Relaxed structures: amorphous SiO2/HfO2 with an oxide layer of 75% Ga and 25% Ac

Each slab has the added oxide between SiO2 below and HfO2 above. Learned potentials melted, quenched and relaxed it. DFT then relaxed only its middle, for up to 12 steps.

A slab (Ac2Ga6Hf24O108Si24), relaxed in r2SCAN:
164
Lattice="10.5 0 0 0 10.5 0 0 0 29" pbc="T T F"
O 0.076 7.246 5.138
O 2.615 6.814 5.314
O 3.907 4.44 5.718
O 7.717 6.801 5.667
O 5.443 2.107 5.804
O 1.752 9.341 5.779
O 6.523 4.466 5.855
Si 1.427 7.761 5.889
O 3.986 0.092 5.964
O 5.176 6.732 5.956
Si 3.738 6.014 6.146
Si 9.23 7.217 6.067
O 6.92 10.473 6.15
Si 5.208 3.607 6.281
O 9.103 8.836 6.253
Si 6.545 5.991 6.423
Si 5.449 0.635 6.484
Si 2.524 10.424 6.711
O 1.488 1.186 6.937
Si 8.323 10.082 6.92
O 9.348 0.839 7.122
O 9.539 5.99 7.111
O 10.342 3.313 7.151
O 1.266 7.563 7.506
Si 0.108 1.765 7.632
O 3.376 6.123 7.731
O 5.057 3.62 7.898
Si 10.142 4.735 7.932
O 5.37 0.556 8.103
O 6.45 5.825 8.074
O 2.964 9.984 8.23
O 7.96 9.428 8.347
O 1.083 5.178 8.542
Si 2.001 6.512 8.502
Si 5.653 4.68 8.961
Si 4.172 0.146 9.109
O 9.144 4.245 9.132
O 7.963 1.681 9.163
O 0.652 1.903 9.164
Si 8.097 0.099 9.61
O 3.427 1.42 9.757
Si 8.19 3.176 9.905
O 6.729 3.914 9.897
O 4.447 4.982 9.979
O 2.342 7.058 9.989
O 4.654 9.53 10.143
Si 1.928 1.92 10.194
O 9.535 10.453 10.303
O 2.26 3.422 10.685
O 6.997 10.379 10.826
Si 3.644 4.18 11.183
O 1.387 0.87 11.326
O 8.471 2.867 11.435
Si 5.708 9.512 11.355
Si 2.356 6.773 11.605
Si 0.026 10.471 11.588
O 0.365 8.898 11.744
O 6 8.007 11.785
O 8.788 7.194 11.947
O 4.557 3.173 11.994
O 0.822 6.424 12.015
O 3.157 5.454 12.056
Ga 7.14 6.777 12.315
Si 10.272 7.563 12.433
O 2.969 7.999 12.508
Ac 6.532 2.279 12.641
O 5.068 10.315 12.621
O 9.999 0.534 12.983
O 6.384 5.354 13.021
Hf 3.629 9.353 13.76
O 10.32 7.719 14.047
O 2.16 10.495 14.09
Hf 0.791 1.532 14.22
O 2.141 2.933 14.305
O 9.643 2.626 14.527
Si 5.906 5.228 14.594
O 4.325 5.254 14.791
O 7.085 1.178 14.993
O 6.616 3.823 15.025
Ga 2.819 4.365 15.182
O 5.129 9.53 15.317
O 4.537 1.493 15.439
O 6.656 6.409 15.431
O 1.404 5.54 15.634
Hf 0.841 7.978 15.637
O 2.811 8.39 15.648
Hf 8.241 2.853 15.715
Si 5.802 0.525 15.751
O 9.252 4.887 16.128
O 1.067 1.293 16.326
Ga 2.949 1.603 16.365
O 10.178 9.345 16.45
O 3.14 3.407 16.831
Si 0.238 5.267 16.754
Ga 7.77 5.976 16.76
Ga 4.019 9.104 16.849
O 0.095 6.862 17.205
O 6.2 0.197 17.29
O 8.676 1.932 17.37
O 3.424 0.221 17.637
Hf 10.247 0.671 17.843
O 7.952 7.517 17.826
O 0.673 4.32 17.978
Ga 9.621 8.401 18.095
O 7.708 4.892 18.243
O 4.933 8.349 18.196
O 4.589 5.546 18.266
Hf 3.742 3.848 18.696
Hf 6.729 9.341 18.693
O 0.692 9.505 18.723
O 8.643 10.015 18.652
O 5.129 2.505 19.098
O 10.212 1.905 19.442
O 2.487 2.225 19.361
Hf 3.938 0.809 19.571
Ac 7.594 2.703 19.569
O 2.787 7.319 19.625
Hf 8.019 6.269 19.748
Hf 4.723 6.819 19.694
Hf 0.795 3.545 19.816
O 9.794 7.519 19.812
O 6.569 7.725 19.994
Hf 1.252 8.278 20.139
O 5.915 10.495 20.113
O 2.559 4.631 20.224
O 9.551 4.67 20.299
O 6.266 5.149 20.344
O 2.654 9.977 20.37
O 0.899 1.146 21.911
O 4.39 1.146 21.911
O 7.896 1.141 21.909
O 0.903 6.393 21.892
O 4.386 6.394 21.893
O 7.896 6.388 21.89
O 0.898 3.864 22.104
O 4.398 3.865 22.104
O 7.897 3.859 22.095
O 0.901 9.118 22.094
O 4.396 9.118 22.094
O 7.898 9.114 22.087
Hf 2.647 4.981 22.382
Hf 6.148 4.976 22.378
Hf 9.648 4.975 22.378
Hf 2.648 10.237 22.391
Hf 6.148 10.232 22.386
Hf 9.649 10.231 22.387
Hf 0.898 2.394 23.498
Hf 4.397 2.395 23.497
Hf 7.898 2.392 23.494
Hf 0.9 7.641 23.478
Hf 4.396 7.643 23.479
Hf 7.898 7.64 23.473
O 6.146 6.347 23.844
O 9.649 6.344 23.846
O 2.647 1.099 23.873
O 6.148 1.096 23.864
O 9.648 1.094 23.866
O 2.648 3.544 23.917
O 6.151 3.541 23.916
O 9.644 3.539 23.915
O 2.646 6.349 23.857
O 2.648 8.791 23.91
O 6.15 8.787 23.905
O 9.646 8.784 23.904

A slab (Ac2Ga6Hf24O108Si24), relaxed in r2SCAN:
164
Lattice="10.5 0 0 0 10.5 0 0 0 29" pbc="T T F"
O 3.533 9.895 5.219
O 1.272 0.677 5.308
O 3.287 2.171 5.275
O 3.229 7.18 5.568
O 9.991 2.781 5.662
Si 2.821 0.724 5.822
O 2.45 4.68 5.786
O 9.232 0.253 6.011
O 5.011 3.895 5.963
Si 0.002 1.269 6.069
O 7.404 2.807 6.118
Si 3.462 3.5 6.182
Si 3.416 8.642 6.25
Si 2.376 6.126 6.48
Si 8.826 3.444 6.59
O 0.836 6.633 6.642
O 8.62 5.064 6.689
Si 6.089 3.212 6.966
O 1.993 8.897 7.045
O 7.237 9.408 7.137
O 4.726 8.61 7.183
Si 8.752 9.887 7.311
O 3.221 0.674 7.428
O 6.768 6.92 7.382
O 9.786 8.64 7.483
O 0.48 1.343 7.628
Si 0.744 7.982 7.572
O 5.498 1.942 7.788
O 3.233 3.182 7.781
Si 7.53 5.58 7.804
Si 6.188 8.374 7.8
O 6.457 4.384 8.017
O 3.021 6.167 7.995
O 9.069 2.975 8.132
Si 3.953 1.817 8.33
O 8.807 0.345 8.63
Si 9.789 1.639 8.689
O 1.165 7.6 9.103
O 8.037 5.761 9.351
Si 2.595 6.881 9.385
O 6.145 8.55 9.432
O 3.916 1.447 9.863
O 3.742 7.866 9.899
O 10.322 1.926 10.165
O 2.454 5.784 10.582
Si 5.215 7.863 10.588
Si 7.177 5.434 10.688
O 5.781 6.321 10.78
O 6.651 3.916 10.939
Si 4.271 1.501 11.44
O 0.023 6.595 11.536
Si 9.838 1.476 11.646
O 9.447 10.451 11.624
O 5.849 1.718 11.694
O 1.006 4.027 11.726
Si 1.281 5.594 11.66
O 3.29 2.712 11.981
O 8.06 5.652 11.994
O 8.534 2.359 12.084
Si 6.983 2.813 12.126
O 5.04 8.415 12.085
O 3.833 0.175 12.191
O 0.69 1.673 12.62
Si 1.764 2.908 12.628
O 7.934 8.161 12.615
Si 0.213 7.062 13.13
Ga 9.05 9.476 13.062
O 1.669 6.212 13.19
Si 8.003 6.691 13.233
Si 4.537 9.564 13.207
Ac 4.607 5.022 13.341
O 0.292 8.636 13.338
O 6.586 3.395 13.583
O 5.834 10.162 13.941
O 2.102 3.496 14.048
O 9.46 6.477 13.992
O 6.674 6.352 14.067
O 3.333 9.14 14.163
O 8.848 10.245 14.676
Ac 1.335 10.096 15.075
O 4.529 3.427 15.186
O 4.391 6.478 15.241
Ga 7.093 10.171 15.262
Ga 6.314 3.1 15.536
Ga 2.805 3.198 15.752
Ga 6.173 6.668 15.867
O 6.917 1.421 16.11
Ga 2.856 6.601 16.131
O 6.907 8.44 16.148
O 2.087 1.598 16.236
O 6.852 4.803 16.208
O 2.132 4.903 16.34
O 1.712 8 16.351
O 5.803 6.679 17.808
O 0.712 10.195 17.858
O 5.936 3.084 17.994
O 8.432 10.136 18.01
O 3.271 3.104 18.06
O 8.438 3.147 18.082
O 2.998 6.643 18.105
O 8.341 6.629 18.067
O 3.218 10.144 18.089
O 5.934 10.168 18.055
O 0.742 3.099 18.152
Hf 7.139 4.818 18.245
Hf 7.098 8.46 18.24
Hf 1.901 1.38 18.328
Hf 7.119 1.377 18.276
Hf 1.966 8.573 18.312
Hf 1.987 4.686 18.376
O 0.371 5.187 19.431
O 0.346 8.226 19.436
Hf 4.542 6.648 19.546
Hf 9.766 10.139 19.489
Hf 4.62 3.106 19.582
Hf 9.761 3.109 19.554
Hf 9.538 6.656 19.647
Hf 4.593 10.156 19.587
O 5.684 4.937 19.712
O 0.41 1.314 19.796
O 5.723 1.391 19.843
O 5.673 8.333 19.755
O 3.177 1.4 20.012
O 8.421 1.376 19.985
O 3.172 4.859 20.032
O 3.15 8.382 20.021
O 8.368 8.441 20.028
O 8.399 4.857 20.053
O 4.307 3.136 21.69
O 9.56 3.13 21.706
O 4.308 6.637 21.686
O 9.559 6.633 21.707
O 4.306 10.138 21.69
O 9.558 10.129 21.704
O 1.782 3.136 21.888
O 7.033 3.139 21.895
O 1.779 6.635 21.884
O 7.035 6.64 21.895
O 1.779 10.133 21.885
O 7.031 10.142 21.896
Hf 2.899 1.385 22.171
Hf 8.15 1.388 22.191
Hf 2.898 4.888 22.171
Hf 8.15 4.888 22.191
Hf 2.898 8.385 22.169
Hf 8.149 8.391 22.189
Hf 0.319 3.132 23.285
Hf 5.56 3.139 23.278
Hf 0.318 6.633 23.285
Hf 5.56 6.64 23.275
Hf 0.317 10.131 23.284
Hf 5.558 10.141 23.278
O 4.268 1.392 23.646
O 4.267 4.893 23.645
O 4.267 8.39 23.642
O 1.469 1.382 23.703
O 6.71 1.392 23.713
O 9.527 1.382 23.659
O 1.465 4.887 23.703
O 6.707 4.89 23.708
O 9.522 4.881 23.664
O 1.466 8.38 23.703
O 6.707 8.392 23.709
O 9.522 8.389 23.663

A slab (Ac2Ga6Hf24O108Si24), relaxed in r2SCAN:
164
Lattice="10.5 0 0 0 10.5 0 0 0 29" pbc="T T F"
O 6.418 1.572 5.337
O 4.098 6.416 5.338
O 6.151 4.342 5.363
O 1.29 6.825 5.382
O 8.534 3.008 5.51
O 9.166 7.465 5.482
O 7.341 9.453 5.644
O 0.769 2.7 5.909
Si 6.956 3.012 5.906
O 6.619 6.899 5.914
O 4.811 10.078 5.902
O 10.021 4.987 5.972
Si 5.498 5.743 5.97
Si 6.309 0.128 6.096
Si 10.364 6.546 6.112
Si 2.75 7.057 6.077
Si 7.791 7.989 6.197
Si 9.867 3.431 6.317
O 2.774 8.665 6.308
O 2.642 0.963 6.367
Si 3.431 10.082 6.731
Si 2.055 2.389 6.865
O 3.116 3.634 6.886
O 6.863 2.955 7.539
O 5.06 5.32 7.477
O 2.64 6.227 7.471
O 6.517 0.387 7.681
O 10.346 6.828 7.723
Si 3.524 4.917 7.83
O 8.091 8.083 7.804
O 9.66 3.035 7.892
O 3.594 10.123 8.337
O 1.585 2.335 8.423
Si 6.589 1.735 8.567
Si 9.029 7.041 8.644
O 8.13 5.674 8.818
Si 0.222 2.859 9.128
O 5.135 2.131 9.193
O 3.71 4.41 9.367
O 7.743 1.601 9.649
Si 3.453 9.32 9.736
O 0.409 4.349 9.813
O 2.267 8.162 9.901
Si 4.849 3.468 10.087
O 9.385 7.675 10.104
O 4.827 8.533 10.122
O 10.376 1.836 10.329
O 6.382 4.1 10.251
Si 7.436 5.325 10.252
O 6.469 6.568 10.625
O 8.214 9.89 10.86
O 3.098 10.4 10.909
Si 7.492 0.804 11.024
Si 10.452 4.99 11.23
O 8.795 5.142 11.212
Si 5.155 7.325 11.172
O 5.976 0.513 11.333
O 3.744 6.464 11.287
Si 2.309 7.26 11.276
Si 8.966 8.586 11.393
O 4.299 3.04 11.539
O 1.014 6.251 11.529
Ga 9.923 2.214 12.011
O 10.275 9.225 12.121
O 8.069 1.858 12.174
Ga 4.993 1.595 12.348
O 0.171 3.865 12.435
O 8.165 7.767 12.512
O 2.52 8.369 12.501
Si 2.863 9.982 12.464
O 5.529 7.82 12.653
O 1.595 0.209 13.135
O 4.064 0.208 13.282
Si 0.119 10.134 13.409
O 9.894 1.127 13.588
Si 6.887 7.73 13.572
O 5.886 1.972 13.969
Hf 7.837 1.874 14.38
O 6.953 6.304 14.352
O 6.901 9.03 14.499
O 3.148 2.633 14.714
Ac 1.494 4.166 14.726
O 10.467 9.316 14.77
Ga 4.319 1.334 14.925
O 8.284 3.625 15.08
O 10.168 5.919 15.103
O 8.19 0.564 15.735
Ga 10.266 7.674 15.663
Hf 8.134 5.559 15.79
O 4.943 0.27 16.148
O 8.487 7.569 16.153
Ga 7.644 9.28 16.178
O 0.787 2.986 16.563
Ac 0.093 0.458 16.943
O 0.746 8.259 17.099
O 6.558 5.527 17.483
O 6.442 9.024 17.634
O 9.091 5.271 17.705
O 8.928 9.528 17.733
O 6.479 2.136 17.904
O 3.972 2.2 17.946
O 4.056 5.577 17.941
O 3.983 8.944 18.003
Hf 5.274 0.38 18.054
O 9.324 2.181 18.068
O 1.161 5.619 18.058
Hf 0.001 3.862 18.188
Hf 5.302 7.313 18.242
Hf 5.366 3.823 18.285
Ga 0.277 7.208 18.508
O 1.704 0.344 18.936
Hf 2.699 5.559 19.438
Hf 7.975 5.562 19.396
Hf 8.001 9.187 19.404
O 6.752 0.265 19.543
Hf 2.772 2.007 19.496
Hf 7.96 1.981 19.458
O 1.6 3.621 19.456
O 6.837 7.297 19.526
Hf 2.743 9.159 19.491
O 6.797 3.921 19.663
O 9.388 7.295 19.739
O 1.683 7.466 19.696
O 4.095 0.337 19.911
O 4.111 3.865 19.924
O 4.166 7.258 19.926
O 9.243 0.322 20.006
O 9.351 3.956 19.956
O 2.959 2.092 21.571
O 8.209 2.092 21.574
O 2.959 5.594 21.571
O 8.209 5.593 21.573
O 2.96 9.092 21.571
O 8.21 9.091 21.573
O 0.237 2.089 21.773
O 5.488 2.091 21.769
O 0.237 5.589 21.771
O 5.488 5.59 21.768
O 0.238 9.09 21.77
O 5.487 9.092 21.767
Hf 4.377 0.342 22.055
Hf 9.626 0.338 22.058
Hf 4.376 3.842 22.054
Hf 9.625 3.839 22.059
Hf 4.375 7.341 22.053
Hf 9.625 7.339 22.058
Hf 1.712 2.089 23.158
Hf 6.962 2.09 23.159
Hf 1.713 5.588 23.158
Hf 6.962 5.59 23.159
Hf 1.714 9.088 23.157
Hf 6.961 9.091 23.157
O 3.01 0.341 23.527
O 8.258 0.34 23.531
O 3.008 3.841 23.526
O 8.258 3.842 23.532
O 3.009 7.341 23.529
O 8.258 7.341 23.533
O 0.568 0.338 23.584
O 5.817 0.342 23.58
O 0.567 3.839 23.586
O 5.817 3.842 23.582
O 0.569 7.339 23.583
O 5.817 7.342 23.58

A slab (Ac2Ga6Hf24O108Si24), relaxed in r2SCAN:
164
Lattice="10.5 0 0 0 10.5 0 0 0 29" pbc="T T F"
O 2.559 4.74 5.39
O 4.433 6.752 5.404
O 5.259 4.156 5.46
O 10.474 4.151 5.727
Si 4.066 5.213 5.838
O 2.59 8.597 5.837
O 5.955 1.586 5.945
O 5.133 9.379 5.9
O 7.864 3.404 6.138
O 10.284 9.016 6.115
Si 4.122 8.143 6.243
Si 6.244 3.152 6.324
Si 1.242 4.993 6.342
O 0.971 6.608 6.373
O 7.634 10.082 6.401
Si 1.165 8.214 6.544
Si 6.064 0.06 6.558
Si 9.262 3.897 6.802
Si 8.955 9.348 7.04
O 3.843 5.244 7.437
O 9.126 5.378 7.444
O 8.441 7.936 7.614
O 4.256 7.725 7.841
O 5.896 3.523 7.87
O 1.379 4.453 7.893
O 9.848 2.943 8.017
O 5.434 0.229 8.058
O 1.408 8.662 8.077
O 6.817 6.023 8.218
Si 8.358 6.497 8.294
O 9.446 10.3 8.254
Si 3.867 6.323 8.631
Si 6.134 4.733 8.931
Si 0.545 3.571 8.991
O 2.98 0.101 9.216
O 2.435 6.363 9.349
Si 1.908 9.357 9.429
O 1.583 2.476 9.535
Si 5.793 0.286 9.632
O 7.372 0.545 9.643
O 4.887 5.539 9.638
Si 8.954 0.216 9.745
O 9.04 6.643 9.729
O 7.091 4.213 10.125
O 0.836 10.426 10.123
Si 2.016 1.084 10.154
O 10.439 4.406 10.198
O 5.516 9.346 10.408
O 9.461 1.569 10.52
O 5.106 1.436 10.593
O 2.379 8.431 10.674
Si 9.835 5.767 10.822
O 9.034 9.436 10.782
Si 2.146 6.822 10.892
O 0.592 6.623 11.354
O 2.695 1.257 11.601
Si 7.413 4.413 11.726
O 3.11 5.999 11.82
O 8.734 5.369 11.917
Si 4.263 1.383 12.01
Si 5.58 9.152 12.009
Si 9.2 1.992 12.07
O 7.884 2.929 12.237
Si 8.667 9.521 12.334
O 6.175 5.051 12.485
O 7.092 9.249 12.58
O 0.053 2.53 12.718
Ga 4.666 6.01 12.723
O 4.953 7.877 12.749
O 4.778 10.445 12.699
O 8.821 0.581 12.886
O 4.403 2.563 13.065
O 9.441 8.616 13.401
O 2.065 7.709 14.024
Ga 0.264 3.276 14.349
O 4.006 5.381 14.324
Ga 3.689 3.556 14.422
Ga 0.399 8.27 14.427
O 1.829 4.145 14.618
O 9.256 4.256 14.617
Ac 4.262 9.152 15.018
O 2.705 0.551 15.282
Hf 2.178 6.118 15.323
O 0.285 9.853 15.433
Ac 8.311 10.421 15.486
O 0.207 1.88 15.719
O 0.256 7.001 15.783
O 6.729 8.657 15.771
Si 1.241 0.583 15.877
Ga 8.3 3.569 15.882
O 7.163 2.224 16.095
O 4.043 3.031 16.104
O 3.583 7.227 16.096
O 8.864 8.852 17.417
O 1.491 0.686 17.535
O 9.156 3.718 17.482
O 1.884 5.904 17.526
Hf 6.907 7.73 17.52
O 4.9 8.883 17.591
Hf 3.446 2.165 17.701
O 8.527 6.351 17.692
O 8.694 0.994 17.792
O 5.258 1.093 17.77
O 1.656 3.21 17.8
O 5.374 6.31 17.819
Hf 10.404 7.445 17.804
O 1.737 8.503 17.764
Ga 6.926 1.956 18.018
Hf 10.433 2.247 18.144
Hf 3.488 7.421 18.109
O 6.879 3.658 18.785
O 3.797 3.639 18.992
Hf 8.707 4.914 19.142
Hf 1.754 4.71 19.162
O 6.938 8.918 19.157
Hf 8.717 10.007 19.224
Hf 5.133 10.109 19.213
Hf 5.358 4.938 19.257
Hf 1.7 9.9 19.266
O 10.396 8.839 19.431
O 0.024 6.13 19.46
O 3.345 0.876 19.552
O 10.426 3.631 19.595
O 3.455 8.847 19.631
O 0.003 0.874 19.686
O 6.965 0.899 19.695
O 3.442 6.064 19.692
O 7.046 6.037 19.791
O 1.721 4.972 21.339
O 5.223 4.973 21.339
O 8.724 4.972 21.338
O 1.723 10.221 21.341
O 5.221 10.222 21.34
O 8.724 10.222 21.341
O 1.722 2.247 21.533
O 5.223 2.248 21.535
O 8.72 2.248 21.532
O 1.721 7.499 21.531
O 5.222 7.499 21.534
O 8.722 7.498 21.532
Hf 3.472 1.132 21.823
Hf 6.971 1.133 21.824
Hf 10.47 1.132 21.822
Hf 3.471 6.383 21.821
Hf 6.971 6.383 21.822
Hf 10.471 6.383 21.821
Hf 1.722 3.718 22.922
Hf 5.223 3.719 22.922
Hf 8.722 3.719 22.922
Hf 1.722 8.968 22.923
Hf 5.223 8.969 22.924
Hf 8.723 8.968 22.924
O 3.472 2.571 23.348
O 10.471 2.571 23.345
O 3.471 5.013 23.296
O 6.974 5.012 23.295
O 10.471 5.013 23.296
O 3.471 7.821 23.347
O 6.972 7.82 23.349
O 10.472 7.82 23.347
O 3.472 10.262 23.299
O 6.972 10.261 23.298
O 10.473 10.263 23.298
O 6.971 2.571 23.351

A slab (Ac2Ga6Hf24O108Si24), relaxed in r2SCAN:
164
Lattice="10.5 0 0 0 10.5 0 0 0 29" pbc="T T F"
O 8.712 0.802 5.366
O 3.571 0.845 5.533
O 0.924 1.578 5.481
O 3.072 6.178 5.522
O 9.361 3.34 5.608
O 2.744 3.464 5.622
O 8.337 8.736 5.807
O 6.132 10.405 5.764
Si 9.87 1.815 5.945
O 0.664 5.128 5.929
Si 2.43 1.911 6.05
O 8.807 6.131 6.017
O 4.128 8.732 5.992
Si 7.721 10.218 6.109
Si 2.249 4.91 6.17
Si 4.583 10.281 6.291
Si 9.651 4.77 6.352
Si 3.612 7.319 6.578
Si 8.448 7.494 6.848
O 9.931 1.533 7.549
O 4.711 6.505 7.456
O 7.008 7.413 7.542
O 2.352 7.602 7.588
O 2.51 1.845 7.677
O 7.852 10.403 7.722
O 2.392 4.998 7.795
O 4.439 0.126 7.894
O 9.295 4.494 7.924
O 9.434 7.773 8.126
O 7.606 2.42 8.218
O 6.715 4.896 8.306
Si 6.062 6.389 8.316
Si 8.604 1.15 8.403
Si 2.115 6.365 8.627
Si 3.667 1.329 8.695
Si 7.96 3.932 8.677
O 4.771 2.489 9.072
O 1.025 9.161 9.269
O 0.707 6.557 9.422
Si 10.39 7.999 9.386
O 3.149 6 9.841
O 5.787 6.88 9.817
O 3.676 8.596 9.769
O 2.734 0.589 9.865
O 8.807 1.107 10.025
Si 2.383 9.537 10.127
O 8.619 3.846 10.165
Si 4.861 7.92 10.632
Ac 0.309 3.303 10.716
O 9.495 8.35 10.685
O 5.854 9.071 11.13
Si 7.953 1.69 11.361
O 6.608 2.618 11.364
Si 3.433 5.651 11.378
O 4.377 4.355 11.592
O 2.101 9.169 11.657
O 4.273 6.98 11.903
O 1.911 5.373 11.969
O 7.491 0.362 12.137
Si 5.223 3.047 12.074
O 9.226 2.24 12.225
O 4.176 1.826 12.32
Si 9.406 8.164 12.304
Si 6.666 9.542 12.443
O 1.467 1.472 12.488
O 9.936 6.621 12.462
O 7.809 8.338 12.755
Ga 1.319 10.07 12.973
Si 0.681 5.765 13.065
O 10.221 9.262 13.186
Si 2.897 1.589 13.271
O 0.158 4.216 13.282
O 5.611 9.579 13.63
O 5.666 3.414 13.655
O 7.481 5.406 13.938
Ga 9.6 2.749 13.958
O 2.871 0.154 14.072
O 1.337 6.72 14.142
O 2.882 2.845 14.344
Si 6.98 4.039 14.533
Ac 5.913 7.128 14.49
O 8.031 2.877 14.775
O 3.961 5.287 14.964
O 3.606 8.205 15.119
O 0.121 1.904 15.232
Ga 4.457 10 15.229
Ga 4.458 3.385 15.365
Ga 1.462 3.117 15.489
Hf 2.655 6.587 15.608
O 4.85 1.466 15.813
O 6.14 4.285 15.936
O 1.138 4.83 15.946
O 5.937 9.03 16.042
O 1.715 2.531 17.205
O 3.96 3.61 17.259
O 1.426 6.998 17.304
O 6.54 6.71 17.396
O 9.39 6.814 17.437
O 3.886 9.979 17.36
O 1.237 10.193 17.386
O 9.566 3.346 17.544
O 4.04 6.674 17.487
O 9.261 10.154 17.463
Ga 5.243 1.453 17.632
Hf 0.091 5.165 17.614
Hf 0.063 1.39 17.659
Hf 5.452 4.961 17.833
Hf 5.399 8.545 17.843
Hf 0.122 8.55 17.853
O 6.402 2.855 18.175
O 6.292 0.075 18.253
Hf 2.736 3.162 18.876
O 1.587 4.945 18.924
Hf 7.965 6.739 18.935
Hf 2.656 10.249 18.914
Hf 8.12 3.362 19.007
Hf 2.73 6.761 19.016
Hf 8.012 10.134 19.032
O 4.029 1.512 19.223
O 1.361 1.453 19.285
O 6.894 5.036 19.252
O 6.879 8.413 19.258
O 1.52 8.494 19.301
O 9.054 1.483 19.353
O 9.375 5.077 19.434
O 4.091 4.959 19.462
O 4.031 8.467 19.48
O 9.366 8.479 19.461
O 2.917 3.23 21.102
O 8.172 3.248 21.102
O 2.923 6.719 21.108
O 8.175 6.747 21.101
O 2.916 10.242 21.111
O 8.169 10.237 21.11
O 0.194 3.241 21.304
O 5.446 3.239 21.29
O 0.202 6.742 21.301
O 5.448 6.735 21.291
O 0.195 10.238 21.316
O 5.441 10.24 21.306
Hf 4.325 1.49 21.592
Hf 9.582 1.491 21.594
Hf 4.326 4.985 21.586
Hf 9.582 4.994 21.587
Hf 4.333 8.485 21.59
Hf 9.582 8.489 21.599
Hf 1.666 3.237 22.691
Hf 6.91 3.243 22.682
Hf 1.665 6.733 22.693
Hf 6.916 6.739 22.682
Hf 1.667 10.237 22.7
Hf 6.913 10.241 22.69
O 0.515 1.491 23.125
O 2.956 1.49 23.068
O 5.763 1.496 23.115
O 8.202 1.497 23.056
O 0.512 4.991 23.12
O 2.955 4.976 23.062
O 5.761 4.99 23.111
O 8.202 4.998 23.053
O 0.517 8.483 23.13
O 2.957 8.481 23.056
O 5.766 8.486 23.114
O 8.205 8.49 23.066

A slab (Ac2Ga6Hf24O108Si24), relaxed in r2SCAN:
164
Lattice="10.5 0 0 0 10.5 0 0 0 29" pbc="T T F"
O 4.519 5.859 5.245
O 4.384 8.617 5.346
O 6.736 7.377 5.384
O 4.951 3.143 5.579
O 8.844 5.83 5.722
O 5.227 0.574 5.781
Si 5.155 7.275 5.768
O 8.979 3.137 5.921
O 2.621 10.382 6.033
O 0.638 4.596 6.178
Si 4.517 4.554 6.236
Si 8.043 7.101 6.319
Si 4.161 9.939 6.253
O 8.569 0.456 6.427
Si 9.541 4.578 6.438
O 9.036 8.365 6.38
O 1.422 2.11 6.489
Si 5.426 1.963 6.596
Si 8.461 1.982 6.943
O 3.075 4.313 6.929
Si 1.624 3.633 7.043
Si 1.598 0.597 7.069
O 6.899 2.22 7.162
Si 9.264 9.726 7.217
O 5.689 4.797 7.343
O 0.322 10.137 7.262
O 5.017 7.252 7.394
O 7.51 6.721 7.816
O 4.37 9.854 7.892
O 4.508 1.939 7.95
O 9.303 4.631 8.071
Si 6.006 6.187 8.115
O 9.339 2.092 8.324
O 2.257 0.732 8.548
O 1.1 3.578 8.596
Si 3.866 0.668 8.734
O 8.564 9.489 8.684
Si 10.008 3.449 8.956
O 5.868 6.036 9.69
Si 8.954 9.707 10.231
O 4.302 0.805 10.26
O 3.371 5.996 10.428
O 0.072 10.123 10.359
O 9.649 3.434 10.515
O 1.441 7.696 10.695
O 0.945 5.142 10.99
Si 4.912 5.968 10.982
O 7.896 0.1 11.057
O 9.282 8.308 11.124
Si 2.035 6.277 11.25
Si 0.364 8.749 11.195
Si 10.341 4.237 11.739
O 5.122 4.629 11.818
O 5.125 7.353 11.799
Ac 4.909 2.31 11.92
O 1.845 1 12.507
O 9.259 5.131 12.486
O 3.627 9.338 12.646
Si 7.492 0.093 12.668
O 0.534 3.196 12.745
O 2.305 6.313 12.845
O 0.879 9.109 12.759
O 6.242 9.557 12.797
Si 5.039 8.489 12.918
O 6.933 1.536 13.146
Si 2.258 10.05 13.101
O 8.808 10.282 13.541
Si 1.475 2.22 13.603
O 3.026 2.775 13.738
O 7.168 6.126 13.661
Si 8.732 5.861 13.847
O 9.614 7.205 14.098
Ga 9.873 8.963 14.098
Si 2.296 6.018 14.438
O 5.099 7.747 14.372
Ga 5.704 5.756 14.638
O 2.275 10.343 14.648
O 5.766 3.782 14.736
O 3.755 5.357 14.837
O 0.691 1.941 15.015
O 1.156 5.059 15.009
Ga 3.995 3.532 15.087
O 8.994 4.836 15.095
O 2.222 7.454 15.144
Ac 7.727 2.585 15.537
O 0.03 9.396 15.811
O 7.455 9.016 15.881
Ga 5.789 8.32 16.1
Hf 2.249 9.065 16.146
O 4.306 9.627 16.191
O 5.936 6.298 16.413
O 3.516 2.657 16.601
Hf 10.453 5.199 16.666
Ga 9.008 8.773 16.742
Ga 4.21 0.834 16.912
Hf 0.625 1.577 17.021
O 5.909 1.589 17.147
O 9.527 7 17.249
O 2.298 0.43 17.32
O 9.142 1.328 17.392
O 9.046 3.934 17.396
O 1.181 3.334 17.576
O 1.831 5.7 17.575
O 5.461 8.075 17.994
O 5.273 4.051 18.088
O 1.984 8.492 18.072
Hf 3.11 4.02 18.197
Hf 5.717 5.999 18.396
O 8.939 9.288 18.511
O 4.229 0.387 18.911
O 0.498 0.386 19.041
Hf 5.616 2.15 19.089
O 7.587 5.735 19.076
O 3.726 5.81 19.139
Hf 1.858 6.8 19.227
Hf 8.984 0.745 19.313
Hf 9.001 4.148 19.341
O 10.397 5.626 19.284
Hf 8.994 7.348 19.276
Hf 2.268 10.099 19.326
O 6.882 0.387 19.384
Hf 5.577 9.333 19.481
O 3.669 2.849 19.717
O 10.172 2.651 19.845
O 7.341 2.909 19.81
O 0.319 8.07 19.923
O 7.155 8.135 19.938
O 3.6 8.537 19.942
O 1.935 1.437 21.494
O 5.428 1.434 21.495
O 8.922 1.434 21.496
O 1.932 6.693 21.469
O 5.425 6.688 21.474
O 8.924 6.689 21.47
O 1.932 3.963 21.679
O 5.427 3.961 21.69
O 8.928 3.96 21.685
O 1.934 9.22 21.668
O 5.437 9.217 21.671
O 8.932 9.218 21.668
Hf 0.183 8.103 21.948
Hf 3.684 8.1 21.949
Hf 0.18 2.848 21.977
Hf 3.679 2.845 21.982
Hf 7.177 2.847 21.983
Hf 7.182 8.1 21.952
Hf 1.935 0.179 23.072
Hf 5.435 0.179 23.075
Hf 8.932 0.178 23.073
Hf 1.931 5.441 23.058
Hf 5.428 5.441 23.065
Hf 8.929 5.441 23.06
O 0.182 1.474 23.447
O 0.179 6.733 23.419
O 3.677 6.733 23.427
O 7.177 6.733 23.428
O 3.681 1.473 23.456
O 7.177 1.475 23.457
O 0.182 4.293 23.494
O 3.676 4.291 23.502
O 7.18 4.293 23.5
O 0.184 9.53 23.486
O 3.685 9.529 23.486
O 7.186 9.53 23.491
